Relaxed structures from a DFT study of these cases:
- an O vacancy with added F near the interface of amorphous Al2O3 on amorphous InGaZn4O7
- an O vacancy near the interface of amorphous Al2O3 on amorphous InGaZn4O7

They can include metastable forms and reference structures, such as a clean host or a free molecule. Learned potentials proposed many of the starting structures, and made any amorphous part.

A periodic cell (Al52FGa11In11O154Zn44, charge +1), relaxed in r2SCAN:
273
Lattice="11 0 0 0 11 0 0 0 25.5228" pbc="T T T"
O 2.184 0.317 0.023
Al 3.626 1.348 0.056
Zn 3.578 4.386 0.055
Zn 0.552 1.316 0.198
O 5.525 3.882 0.171
O 8.567 7.752 0.184
Al 10.684 4.573 0.357
Zn 2.267 6.951 0.363
Zn 10.523 7.901 0.439
Zn 5.094 8.639 0.394
Ga 6.651 0.496 0.518
O 7.005 9.725 0.596
In 7.566 5.814 0.667
O 3.212 8.832 0.794
Zn 8.628 2.299 1.421
O 2.993 5.592 1.446
O 6.019 7.196 1.438
O 3.971 1.863 1.713
O 10.427 1.544 1.834
O 6.892 1.351 2.129
O 7.768 3.976 2.06
O 10.85 4.464 2.148
O 0.87 7.6 2.092
In 7.751 8.447 2.134
In 5.72 3.176 2.264
Zn 4.468 6.509 2.374
Zn 1.349 5.697 2.57
O 8.699 6.594 2.574
Zn 2.365 8.88 2.62
Zn 10.706 10.886 2.792
Ga 3.063 0.935 3.046
O 9.544 9.35 2.98
O 1.675 10.665 3.046
Zn 0.335 2.763 3.164
O 4.883 4.857 3.297
Zn 10.483 7.662 3.519
In 8.952 4.804 3.631
O 3.806 7.9 3.613
O 6.964 9.578 3.674
O 2.162 2.408 3.799
O 4.411 10.964 3.825
Zn 6.334 0.606 3.857
O 5.503 2.483 4.38
O 1.952 5.455 4.436
Zn 5.255 8.967 4.426
In 3.429 3.833 4.623
Ga 8.662 10.002 4.63
O 10.203 3.356 4.703
O 10.303 0.154 4.803
Zn 5.772 5.737 4.786
O 0.946 8.378 4.839
O 9.954 6.314 5.043
Zn 2.62 7.284 5.055
Zn 1.082 10.332 5.122
O 7.579 4.995 5.269
O 7.682 0.421 5.388
O 6.373 7.363 5.555
Zn 4.325 0.534 5.697
In 0.376 4.818 5.733
Zn 9.446 1.558 5.925
Ga 8.148 6.845 5.917
O 8.925 8.643 5.857
O 4.665 4.645 6.033
O 2.465 0.218 6.171
In 6.476 3.219 6.154
O 5.073 9.752 6.21
O 1.82 3.545 6.62
In 10.788 7.974 6.581
O 3.295 7.715 6.806
Zn 6.657 10.758 6.933
Zn 1.506 1.612 6.982
O 5.428 1.444 7.054
O 8.227 2.484 7.14
Zn 5.364 8.111 7.188
O 0.57 6.162 7.411
Zn 2.868 9.596 7.398
O 0.829 9.45 7.54
O 10.714 1.465 7.611
O 8.707 6.84 7.753
Zn 4.691 5.107 7.876
O 6.241 4.025 8.188
Zn 2.322 6.808 8.167
Ga 1.945 3.789 8.469
O 5.585 6.725 8.515
O 6.767 9.563 8.462
Zn 4.239 1.203 8.569
Zn 9.707 2.86 8.557
Zn 0.062 10.823 8.647
Zn 7.001 2.337 8.758
Zn 7.298 5.597 8.822
O 2.548 2.09 8.873
Zn 10.227 5.712 8.913
O 3.886 10.302 8.942
O 3.115 5.1 8.99
In 8.406 8.477 9.155
O 0.391 4.011 9.39
O 8.779 4.47 9.361
O 9.512 10.147 9.701
O 2.405 7.718 9.807
O 5.699 1.41 9.933
O 8.536 2.06 10.079
Zn 5.718 10.293 10.064
O 10.409 7.146 10.218
Zn 5.577 7.471 10.239
O 1.155 10.961 10.282
O 7.492 7.073 10.444
In 2.832 9.606 10.668
Ga 8.551 0.386 10.817
Zn 3.587 5.019 10.874
In 2.142 1.681 10.98
Ga 1.078 7.257 10.964
Ga 8.391 3.711 11.117
O 4.768 8.793 11.249
Ga 5.419 2.481 11.394
O 3.701 3.158 11.423
O 6.551 3.982 11.363
Zn 0.407 4.394 11.357
Zn 10.771 9.981 11.447
O 7.158 10.39 11.378
O 3.494 0.281 11.821
O 9.616 4.951 11.835
Zn 8.955 6.954 11.767
O 1.822 5.734 11.852
O 1.215 8.772 11.994
O 9.754 0.44 12.196
O 0.732 2.676 12.166
O 4.536 5.925 12.374
O 9.436 8.67 12.618
Zn 6.385 5.303 12.845
O 8.415 2.647 12.854
Zn 4.866 7.995 13
Zn 7.834 9.662 13.047
O 5.612 1.655 13.141
Ga 10.164 2.008 13.141
Al 2.916 5.935 13.327
Al 4.107 0.525 13.425
O 7.959 6.226 13.595
Zn 0.102 8.494 13.651
Zn 9.727 5.315 13.774
O 3.106 7.578 13.848
Ga 7.124 2.427 14.132
Zn 1.547 2.702 14.14
Zn 4.343 3.197 14.131
O 6.415 8.381 14.123
O 3.165 1.658 14.288
O 2.778 4.45 14.267
O 0.07 6.681 14.254
O 0.21 1.22 14.386
O 10.456 3.671 14.391
O 6.177 4.061 14.395
O 4.26 9.986 14.359
O 7.231 10.709 14.608
O 1.272 9.611 14.815
Al 7.591 7.301 14.98
Al 2.876 8.898 14.961
Al 5.831 9.809 15.28
Al 0.38 10.974 15.528
O 7.814 1.928 15.784
O 9.073 7.765 15.912
O 9.714 10.402 15.945
Al 8.16 0.222 15.991
O 4.269 5.717 16.014
Al 10.967 6.787 15.996
Al 10.721 3.756 16.105
Al 5.878 4.804 16.093
O 1.483 3.281 16.244
O 4.566 3.258 16.203
Al 2.983 4.402 16.167
F 1.617 6.013 16.222
O 6.738 6.414 16.213
O 5.337 0.176 16.573
O 10.076 5.383 16.598
O 3.166 8.346 16.599
O 6.436 8.939 16.716
O 0.9 0.537 17.034
O 7.377 4.183 17.024
Al 9.721 8.987 17.008
Al 4.833 1.786 17.148
O 0.317 8.203 17.078
O 9.843 2.854 17.274
Al 1.6 1.997 17.523
Al 3.562 6.504 17.488
Al 7.948 2.539 17.56
Al 8.575 5.341 17.596
O 7.753 0.068 17.737
Al 6.444 7.473 17.804
Al 1.904 8.633 17.848
O 3.269 1.535 17.946
O 3.045 4.75 17.935
Al 6.103 10.269 18.004
O 6.16 2.346 18.228
O 5.071 6.526 18.456
O 7.803 6.606 18.565
O 2.447 7.206 18.668
O 9.459 9.448 18.696
O 2.213 10.035 18.835
O 1.093 2.942 18.922
O 8.768 1.929 19.146
Al 10.202 3.071 19.133
O 9.189 4.581 19.14
O 5.959 8.823 19.078
O 5.09 0.149 19.337
Al 8.942 0.166 19.274
Al 3.324 0.34 19.258
Al 2.5 4.181 19.494
Al 5.747 3.105 19.749
O 3.942 3.118 20.104
O 6.471 4.695 20.087
O 1.14 5.291 20.091
Al 5.207 5.93 20.12
O 0.723 8.411 20.148
Al 9.995 8.513 20.084
Al 8.188 5.629 20.184
O 10.674 0.261 20.27
Al 2.024 6.962 20.364
Al 1.181 10.143 20.43
O 9.326 7.006 20.488
Al 5.033 8.651 20.587
O 7.745 10.804 20.571
O 3.577 5.587 20.657
O 2.445 0.422 20.798
Al 6.099 0.356 20.891
O 10.549 3.024 20.965
O 3.303 8.345 21.001
O 5.895 2.078 21.172
O 5.86 7.171 21.208
Al 0.58 4.359 21.448
Al 10.747 1.424 21.692
O 9.525 9.196 21.666
O 5.288 9.991 21.676
Al 4.233 2.642 21.86
O 2.202 3.75 22.063
O 8.377 5.552 22.05
O 1.831 6.639 22.163
Al 9.029 7.3 22.216
Al 8.398 10.482 22.246
O 0.95 10.069 22.367
O 9.231 1.126 22.534
Al 3.291 5.34 22.531
Al 2.351 0.315 22.593
O 3.956 1.151 22.784
O 4.716 4.091 22.824
Al 2.972 8.076 22.773
O 6.832 0.325 23.005
O 1.068 1.609 22.96
O 10.795 4.81 22.984
O 7.632 7.946 23.023
Al 5.973 7.227 23.105
O 4.21 6.835 23.181
O 10.436 7.497 23.3
O 7.556 3.38 23.404
Al 8.962 4.574 23.356
Al 10.615 9.317 23.39
Al 5.067 10.567 23.404
O 3.253 9.85 23.51
Al 7.897 1.661 23.56
Al 0.816 6.355 23.678
Al 1.648 3.259 23.795
O 8.963 9.953 23.916
Al 6.045 4.218 24.005
O 2.283 5.09 24.108
O 5.753 8.873 24.11
O 6.534 5.883 24.222
O 1.932 7.87 24.246
Al 7.704 8.89 24.574
O 3.028 2.734 24.773
Al 2.122 9.572 25.034
O 5.053 0.411 25.099
O 0.397 3.152 25.123
O 9.076 4.728 25.137
O 0.298 9.552 25.104
O 8.02 1.474 25.284
O 0.345 6.141 25.446

A periodic cell (Al52FGa11In11O154Zn44, charge +1), relaxed in HSE06:
273
Lattice="11 0 0 0 11 0 0 0 25.5228" pbc="T T T"
Al 3.624 1.346 0.035
Zn 3.575 4.384 0.039
Zn 0.561 1.339 0.18
O 5.523 3.881 0.16
O 8.569 7.764 0.17
Al 10.695 4.585 0.331
Zn 2.25 6.972 0.36
Zn 10.525 7.909 0.416
Zn 5.098 8.641 0.373
Ga 6.647 0.499 0.496
O 7.005 9.73 0.571
In 7.584 5.829 0.661
O 3.209 8.841 0.769
Zn 8.627 2.297 1.403
O 3.007 5.609 1.421
O 6.025 7.204 1.415
O 3.968 1.867 1.69
O 10.44 1.557 1.821
O 6.878 1.361 2.101
O 7.783 3.98 2.054
O 10.877 4.478 2.115
O 0.882 7.603 2.087
In 7.755 8.453 2.108
In 5.736 3.196 2.251
Zn 4.475 6.524 2.365
O 8.672 6.59 2.549
Zn 1.373 5.7 2.562
Zn 2.38 8.899 2.602
Zn 10.71 10.899 2.781
Ga 3.071 0.964 3.041
O 9.546 9.356 2.951
O 1.688 10.687 3.043
Zn 0.344 2.793 3.151
O 4.897 4.878 3.292
Zn 10.5 7.689 3.52
In 8.951 4.823 3.628
O 3.813 7.915 3.609
O 6.971 9.579 3.638
O 4.41 0.013 3.842
Zn 6.321 0.637 3.846
O 2.187 2.442 3.8
O 5.54 2.54 4.358
O 1.975 5.459 4.436
Zn 5.296 8.946 4.436
In 3.468 3.858 4.601
Ga 8.655 10.001 4.597
O 10.224 3.401 4.686
O 10.29 0.157 4.782
Zn 5.778 5.724 4.818
O 0.95 8.391 4.848
O 9.971 6.316 5.017
Zn 2.63 7.307 5.06
Zn 1.07 10.345 5.109
O 7.594 5.01 5.273
O 7.682 0.419 5.354
O 6.369 7.368 5.559
Zn 4.272 0.48 5.725
In 0.402 4.836 5.722
O 8.938 8.633 5.803
Zn 9.418 1.533 5.929
Ga 8.145 6.855 5.901
O 4.647 4.649 6.063
O 2.413 0.221 6.21
In 6.452 3.226 6.17
O 5.088 9.743 6.2
In 10.777 7.966 6.568
O 1.806 3.574 6.68
O 3.269 7.719 6.831
Zn 6.639 10.8 6.907
O 5.38 1.46 7.031
Zn 1.491 1.663 6.979
O 8.189 2.455 7.14
Zn 5.341 8.123 7.217
O 0.567 6.171 7.398
Zn 2.79 9.581 7.442
O 10.703 1.461 7.606
O 0.779 9.422 7.561
O 8.716 6.878 7.732
Zn 4.684 5.134 7.936
O 6.244 4.045 8.182
Zn 2.325 6.797 8.207
O 6.783 9.647 8.45
Zn 9.686 2.855 8.534
Ga 1.962 3.824 8.523
O 5.591 6.761 8.546
Zn 4.224 1.193 8.573
Zn 0.061 10.825 8.649
Zn 6.976 2.365 8.785
Zn 7.296 5.63 8.825
Zn 10.216 5.729 8.895
O 3.848 10.309 8.93
O 2.578 2.148 8.975
O 3.118 5.115 9.101
In 8.346 8.502 9.124
O 8.777 4.466 9.344
O 0.378 4.027 9.389
O 9.516 10.12 9.7
O 2.392 7.741 9.835
O 5.671 1.416 9.939
O 8.546 2.042 10.078
Zn 5.703 10.242 10.072
O 10.423 7.127 10.228
O 1.177 10.974 10.281
O 7.538 7.1 10.422
Zn 5.542 7.308 10.399
In 2.856 9.626 10.688
Ga 8.552 0.361 10.794
In 2.147 1.695 11.024
Ga 1.068 7.286 10.97
Ga 8.415 3.683 11.091
Zn 3.525 5.125 11.107
Zn 0.375 4.384 11.329
O 4.757 8.857 11.255
Ga 5.429 2.454 11.413
O 6.606 3.894 11.367
Zn 10.787 9.992 11.396
O 7.169 10.38 11.36
O 3.752 3.234 11.657
Zn 8.988 6.956 11.727
O 9.594 4.938 11.839
O 3.469 0.322 11.858
O 4.934 6.157 11.946
O 1.706 5.771 11.955
O 1.188 8.79 12.015
O 9.751 0.415 12.174
O 0.711 2.67 12.163
O 9.403 8.629 12.683
Zn 6.462 5.311 12.769
O 8.462 2.683 12.929
Zn 4.742 7.87 12.982
Zn 7.759 9.61 13.021
O 5.643 1.605 13.137
Ga 10.169 1.952 13.118
Al 4.112 0.558 13.457
O 8.001 6.211 13.639
Zn 0.048 8.578 13.664
Zn 9.587 5.153 13.788
Al 1.973 6.089 13.76
Zn 4.21 3.375 13.865
O 2.998 7.518 13.884
Ga 7.074 2.437 14.121
O 6.352 8.326 14.119
Zn 1.516 2.695 14.197
O 0.289 6.651 14.242
O 3.19 1.749 14.266
O 6.105 4.08 14.322
O 2.628 4.537 14.331
O 0.188 1.21 14.399
O 10.569 3.715 14.431
O 4.216 9.993 14.375
O 7.209 10.647 14.61
O 1.237 9.614 14.847
Al 7.577 7.307 14.981
Al 2.851 8.899 14.964
Al 5.805 9.759 15.267
Al 0.35 10.983 15.56
O 7.772 1.905 15.768
O 9.146 7.76 15.841
Al 8.109 0.201 15.983
O 4.271 5.693 16.043
Al 10.921 6.82 16.008
O 9.684 10.41 15.952
Al 5.862 4.782 16.053
O 4.582 3.241 16.177
Al 10.758 3.782 16.152
Al 3.049 4.324 16.195
F 1.577 6.064 16.248
O 6.761 6.393 16.216
O 1.499 3.266 16.298
O 5.332 0.146 16.574
O 10.049 5.4 16.58
O 3.153 8.348 16.597
O 6.468 8.915 16.705
O 7.366 4.158 16.98
Al 9.71 8.997 17.004
O 0.874 0.547 17.057
Al 4.837 1.772 17.124
O 0.301 8.218 17.09
O 9.832 2.875 17.269
Al 7.938 2.525 17.539
Al 3.551 6.474 17.499
Al 1.6 1.986 17.563
Al 8.54 5.321 17.579
O 7.744 0.059 17.735
Al 6.432 7.458 17.803
O 3.276 1.52 17.942
O 3.036 4.733 17.948
Al 1.901 8.625 17.851
Al 6.104 10.257 17.998
O 6.156 2.338 18.214
O 5.059 6.526 18.462
O 7.796 6.597 18.553
O 2.438 7.194 18.662
O 9.445 9.443 18.689
O 2.214 10.031 18.826
O 1.083 2.937 18.946
O 8.765 1.919 19.12
Al 10.185 3.069 19.132
O 9.167 4.575 19.123
O 5.95 8.812 19.06
O 5.096 0.135 19.335
Al 8.936 0.161 19.265
Al 3.335 0.323 19.252
Al 2.502 4.181 19.518
Al 5.744 3.099 19.732
O 3.947 3.113 20.105
O 6.465 4.69 20.071
O 1.134 5.294 20.088
Al 5.203 5.922 20.119
O 0.722 8.415 20.132
Al 9.995 8.515 20.075
Al 8.183 5.631 20.172
O 10.668 0.26 20.256
Al 2.023 6.958 20.358
Al 1.176 10.147 20.418
O 9.315 7.012 20.472
O 3.573 5.576 20.648
Al 5.037 8.643 20.576
O 7.747 10.801 20.562
O 2.445 0.416 20.78
Al 6.104 0.35 20.889
O 10.528 3.027 20.961
O 3.311 8.333 20.986
O 5.903 2.075 21.155
O 5.863 7.165 21.197
Al 0.567 4.359 21.437
Al 10.748 1.422 21.678
O 9.524 9.196 21.653
O 5.293 9.982 21.663
Al 4.255 2.636 21.851
O 2.191 3.759 22.04
O 8.38 5.554 22.032
O 1.837 6.64 22.148
Al 9.029 7.3 22.201
Al 8.403 10.485 22.233
O 0.943 10.083 22.348
O 9.234 1.124 22.522
Al 3.286 5.334 22.518
Al 2.351 0.319 22.573
O 3.959 1.145 22.762
O 4.717 4.084 22.819
Al 2.983 8.068 22.756
O 1.073 1.616 22.933
O 6.833 0.328 22.98
O 10.787 4.819 22.969
O 7.635 7.94 23.013
Al 5.979 7.221 23.094
O 4.217 6.825 23.163
Al 8.958 4.586 23.347
O 10.442 7.498 23.273
O 7.561 3.383 23.398
Al 10.617 9.315 23.368
Al 5.064 10.562 23.387
Al 7.898 1.663 23.541
O 3.253 9.849 23.483
Al 0.821 6.358 23.657
Al 1.651 3.265 23.771
O 8.964 9.951 23.896
Al 6.048 4.219 24.002
O 2.281 5.087 24.086
O 5.755 8.87 24.087
O 6.543 5.88 24.215
O 1.941 7.87 24.22
Al 7.704 8.892 24.556
O 3.02 2.732 24.756
Al 2.123 9.574 25.003
O 5.051 0.411 25.076
O 0.396 3.164 25.091
O 9.082 4.742 25.125
O 0.303 9.545 25.074
O 8.015 1.472 25.263
O 0.35 6.154 25.421
O 2.181 0.319 25.512

A periodic cell (Al52FGa11In11O155Zn44, net moment 1 μB), relaxed in r2SCAN:
274
Lattice="11 0 0 0 11 0 0 0 25.5228" pbc="T T T"
O 2.156 0.306 0.006
Zn 3.551 4.384 0.044
Al 3.596 1.342 0.054
Zn 0.532 1.317 0.192
O 5.498 3.871 0.175
O 8.54 7.751 0.172
Al 10.664 4.574 0.36
Zn 2.236 6.947 0.353
Zn 10.499 7.904 0.42
Zn 5.064 8.626 0.38
Ga 6.619 0.492 0.515
O 6.976 9.72 0.581
In 7.541 5.813 0.659
O 3.179 8.821 0.776
Zn 8.605 2.291 1.418
O 2.98 5.594 1.44
O 5.996 7.194 1.435
O 3.942 1.857 1.712
O 10.414 1.547 1.839
O 6.861 1.355 2.121
O 7.753 3.973 2.065
O 0.857 7.594 2.09
In 7.738 8.447 2.12
O 10.842 4.467 2.151
In 5.692 3.185 2.273
Zn 4.449 6.508 2.384
Zn 1.347 5.698 2.585
O 8.686 6.596 2.574
Zn 2.349 8.88 2.618
Zn 10.719 10.889 2.804
O 9.535 9.359 2.958
Ga 3.046 0.937 3.063
O 1.671 10.663 3.054
Zn 0.334 2.765 3.165
O 4.865 4.868 3.327
Zn 10.472 7.67 3.524
In 8.947 4.806 3.635
O 3.791 7.903 3.619
O 6.951 9.574 3.66
O 2.158 2.418 3.819
O 4.406 10.969 3.827
Zn 6.315 0.61 3.852
O 5.488 2.501 4.387
O 1.954 5.446 4.449
Zn 5.259 8.947 4.44
Ga 8.652 10.005 4.608
O 10.206 3.351 4.712
In 3.435 3.829 4.673
O 10.294 0.151 4.803
Zn 5.747 5.737 4.831
O 0.926 8.357 4.847
O 9.96 6.29 5.047
Zn 2.608 7.285 5.071
Zn 1.036 10.305 5.208
O 7.571 4.997 5.275
O 7.679 0.435 5.354
O 6.363 7.369 5.569
Zn 4.321 0.523 5.701
In 0.385 4.806 5.753
O 8.927 8.63 5.808
Zn 9.457 1.57 5.912
Ga 8.139 6.847 5.914
O 4.662 4.645 6.102
O 2.464 0.232 6.173
In 6.474 3.225 6.177
O 5.082 9.749 6.211
In 10.764 7.929 6.601
O 1.851 3.572 6.669
O 3.289 7.709 6.822
Zn 6.669 10.786 6.911
O 5.428 1.452 7.037
Zn 1.556 1.642 7.015
O 8.236 2.465 7.143
Zn 5.377 8.137 7.242
O 0.602 6.145 7.436
Zn 2.858 9.588 7.388
O 0.802 9.482 7.451
O 10.746 1.48 7.597
O 8.764 6.87 7.735
Zn 4.723 5.111 7.977
O 6.29 4.029 8.212
Zn 2.38 6.776 8.211
O 6.801 9.616 8.437
Zn 9.746 2.857 8.548
Ga 2.01 3.825 8.528
O 5.637 6.75 8.537
Zn 4.276 1.165 8.57
Zn 0.086 10.828 8.625
Zn 7.041 2.335 8.782
Zn 7.346 5.609 8.848
O 2.612 2.113 8.893
O 3.885 10.285 8.902
Zn 10.29 5.703 8.954
O 3.159 5.111 9.127
In 8.387 8.492 9.152
O 8.84 4.458 9.356
O 0.45 3.995 9.457
O 9.566 10.12 9.699
O 2.409 7.704 9.841
O 5.735 1.377 9.923
O 8.61 2.031 10.074
Zn 5.754 10.226 10.082
O 1.204 10.962 10.241
O 10.463 7.132 10.25
O 7.571 7.063 10.428
Zn 5.57 7.265 10.395
In 2.883 9.598 10.66
Ga 8.614 0.362 10.822
In 2.178 1.694 10.968
Ga 1.115 7.241 11.029
Ga 8.467 3.67 11.118
Zn 3.521 5.11 11.183
O 4.806 8.839 11.218
O 6.641 3.898 11.327
Ga 5.459 2.461 11.371
Zn 0.436 4.378 11.426
Zn 10.844 9.975 11.402
O 7.236 10.347 11.363
O 3.76 3.19 11.539
Zn 9.013 6.942 11.746
O 3.517 0.308 11.788
O 9.633 4.941 11.874
O 1.754 5.761 12.043
O 4.975 6.137 11.954
O 1.235 8.786 12.013
O 9.825 0.391 12.2
O 0.766 2.624 12.187
O 9.444 8.601 12.712
Zn 6.495 5.263 12.768
O 8.465 2.595 12.862
Zn 4.79 7.878 12.955
O 5.667 1.601 13.101
Zn 7.829 9.627 13.058
Ga 10.196 1.963 13.152
Al 4.146 0.541 13.387
O 7.985 6.204 13.641
Zn 0.1 8.57 13.691
Zn 9.699 5.325 13.847
O 3.076 7.553 13.861
Zn 4.335 3.28 13.965
Al 2.092 6.082 13.962
Ga 7.148 2.338 14.117
O 6.365 8.4 14.071
Zn 1.577 2.62 14.152
O 2.778 4.443 14.246
O 3.228 1.686 14.257
O 10.549 3.715 14.334
O 6.221 4.01 14.33
O 0.33 6.656 14.271
O 4.272 10.019 14.314
O 0.12 1.255 14.526
O 7.253 10.71 14.622
O 1.328 9.72 14.699
Al 7.493 7.323 14.931
Al 2.906 8.961 14.907
Al 5.815 9.833 15.257
Al 0.336 10.914 15.576
O 7.86 1.915 15.795
Al 8.19 0.181 16.034
O 4.479 5.746 15.998
O 2.022 6.031 16.018
O 8.856 7.694 15.956
O 9.701 10.272 15.974
O 4.592 3.283 16.141
Al 10.769 3.707 16.055
Al 2.97 4.361 16.141
Al 5.983 4.686 16.056
O 6.506 6.457 16.148
Al 0.383 6.678 16.103
O 1.513 3.218 16.232
O 5.336 0.222 16.54
O 10.279 5.367 16.517
O 3.245 8.461 16.56
O 6.32 8.947 16.709
O 0.472 8.335 16.789
O 7.598 4.347 16.898
O 0.922 0.479 17.06
Al 4.841 1.821 17.113
Al 9.735 8.776 17.056
O 9.914 2.856 17.264
Al 3.442 6.515 17.371
Al 1.591 1.963 17.529
Al 8.027 2.681 17.504
Al 8.819 5.607 17.634
O 7.719 0.038 17.751
Al 6.307 7.52 17.829
Al 1.953 8.73 17.76
O 3.278 1.547 17.923
O 3.101 4.721 17.904
Al 6.072 10.3 17.982
O 6.186 2.49 18.137
F 9.937 7.152 18.184
O 7.57 6.528 18.548
O 4.899 6.636 18.459
O 2.305 7.217 18.558
O 9.523 9.533 18.671
O 1.108 2.94 18.918
O 2.232 10.039 18.862
O 8.765 1.962 19.094
Al 10.211 3.101 19.123
O 9.197 4.628 19.132
O 5.923 8.877 19.089
Al 8.938 0.185 19.237
O 5.099 0.231 19.311
Al 3.32 0.377 19.268
Al 2.507 4.185 19.471
Al 5.722 3.092 19.718
O 1.11 5.288 20.046
Al 9.937 8.407 19.96
O 3.921 3.083 20.094
O 6.391 4.689 20.086
Al 5.141 5.945 20.067
Al 8.069 5.596 20.168
O 0.67 8.392 20.16
O 10.671 0.309 20.273
Al 1.957 6.98 20.297
Al 1.126 10.14 20.421
O 9.076 7.043 20.492
O 3.529 5.558 20.618
Al 4.992 8.642 20.575
O 7.746 10.83 20.552
O 2.418 0.43 20.795
Al 6.1 0.355 20.881
O 10.53 3.047 20.953
O 3.263 8.321 20.962
O 5.896 2.082 21.156
O 5.809 7.159 21.19
Al 0.565 4.379 21.429
O 9.521 9.177 21.62
O 5.246 9.999 21.645
Al 10.729 1.449 21.682
Al 4.236 2.63 21.848
O 2.172 3.755 22.05
O 8.345 5.506 22.057
O 1.79 6.62 22.126
Al 8.966 7.288 22.21
Al 8.413 10.476 22.2
O 0.939 10.055 22.355
O 9.218 1.133 22.532
Al 3.254 5.33 22.502
Al 2.327 0.314 22.579
Al 2.924 8.064 22.735
O 3.94 1.147 22.776
O 4.689 4.082 22.818
O 6.811 0.31 22.981
O 1.047 1.611 22.957
O 10.78 4.791 22.983
O 7.584 7.926 23.028
Al 5.928 7.214 23.091
O 4.166 6.828 23.151
O 10.396 7.47 23.274
Al 10.587 9.291 23.336
O 7.527 3.358 23.425
Al 8.947 4.546 23.355
Al 5.038 10.562 23.385
O 3.227 9.841 23.489
Al 7.875 1.637 23.557
Al 0.787 6.346 23.66
Al 1.619 3.262 23.783
O 8.938 9.935 23.879
Al 6.016 4.206 24.004
O 2.259 5.088 24.097
O 5.712 8.871 24.094
O 6.48 5.877 24.227
O 1.902 7.855 24.219
Al 7.673 8.891 24.555
O 2.995 2.729 24.771
Al 2.091 9.561 25.007
O 5.026 0.412 25.087
O 0.373 3.153 25.123
O 9.055 4.722 25.138
O 0.267 9.534 25.068
O 8.006 1.446 25.284
O 0.321 6.14 25.436
